Relaxed structures: In0.3125Ga0.6875Sb/In0.1875Al0.8125Sb on In0.25Al0.75Sb(001)

Each layer is strained to the substrate's lattice, and an alloy is one quasirandom cell.

A superlattice of the two layers (Al20Ga15In13Sb48), relaxed in r2SCAN:
96
Lattice="8.8459 0 0 0 8.8459 0 0 0 37.3013" pbc="T T T"
In 0.029 4.441 0.783
Ga 4.392 4.445 0.819
In 0.037 8.828 0.771
In 4.392 8.834 0.77
Sb 6.553 4.508 2.342
Sb 6.637 8.757 2.408
Sb 2.215 0.004 2.524
Sb 2.289 4.422 2.455
Ga 6.621 6.616 3.936
Ga 2.229 2.228 3.996
In 6.627 2.227 3.961
Ga 2.228 6.62 3.983
Sb 8.824 6.619 5.449
Sb 4.448 6.632 5.47
Sb 0.082 2.22 5.559
Sb 4.349 2.21 5.577
Ga 4.429 4.453 7.005
Ga 8.84 4.453 7.004
Ga 4.428 8.812 7.007
Ga 8.839 8.811 7.005
Sb 6.62 0.001 8.534
Sb 6.633 4.421 8.516
Sb 2.212 4.514 8.458
Sb 2.222 8.746 8.475
Ga 6.613 2.225 10.045
Ga 2.23 6.618 10.027
Ga 6.618 6.622 10.03
In 2.226 2.217 10.056
Sb 0.013 6.633 11.477
Sb 8.746 2.205 11.6
Sb 4.411 6.565 11.553
Sb 4.515 2.292 11.673
In 0.005 4.464 13.228
Ga 4.424 4.47 13.188
In 0.005 8.798 13.239
In 4.424 8.81 13.241
Sb 2.322 4.427 14.825
Sb 6.528 4.54 14.784
Sb 6.639 8.729 14.921
Sb 2.214 0.003 14.957
Ga 2.25 2.253 16.395
In 6.607 2.252 16.394
Ga 2.243 6.599 16.393
Ga 6.6 6.59 16.444
Sb 0.098 2.322 17.936
Sb 0.011 6.522 17.871
Sb 4.335 2.216 18.028
Sb 4.408 6.625 17.964
Al 0.026 4.439 19.533
Al 4.4 4.436 19.504
In 0.022 8.827 19.477
Al 4.398 8.829 19.489
Sb 6.617 4.424 21.011
Sb 6.542 0.001 21.062
Sb 2.233 4.443 21.064
Sb 2.304 8.83 21.114
Al 2.257 2.223 22.572
Al 6.589 2.223 22.553
Al 2.257 6.626 22.608
Al 6.588 6.625 22.554
Sb 8.841 2.211 23.98
Sb 8.833 6.636 23.992
Sb 4.428 2.219 24.155
Sb 4.436 6.628 24.168
Al 4.428 0.003 25.688
In 8.842 0.004 25.688
Al 4.428 4.421 25.684
In 8.842 4.42 25.687
Sb 2.297 0 27.297
Sb 6.549 0.001 27.304
Sb 2.306 4.423 27.284
Sb 6.54 4.422 27.291
Al 2.253 2.219 28.796
Al 6.594 2.219 28.797
Al 2.253 6.628 28.798
Al 6.593 6.628 28.799
Sb 8.844 2.279 30.241
Sb 8.845 6.568 30.247
Sb 4.426 2.208 30.364
Sb 4.424 6.639 30.37
Al 8.841 4.42 31.827
Al 4.427 0.005 31.883
In 8.84 0.004 31.892
Al 4.427 4.42 31.868
Sb 2.203 4.413 33.352
Sb 6.641 4.421 33.374
Sb 2.311 0.012 33.483
Sb 6.532 0.004 33.505
Al 2.241 2.254 34.943
Al 2.24 6.595 34.899
Al 6.601 6.595 34.948
Al 6.603 2.253 34.957
Sb 0.005 2.217 36.394
Sb 0.021 6.629 36.355
Sb 4.415 2.33 36.511
Sb 4.394 6.525 36.474
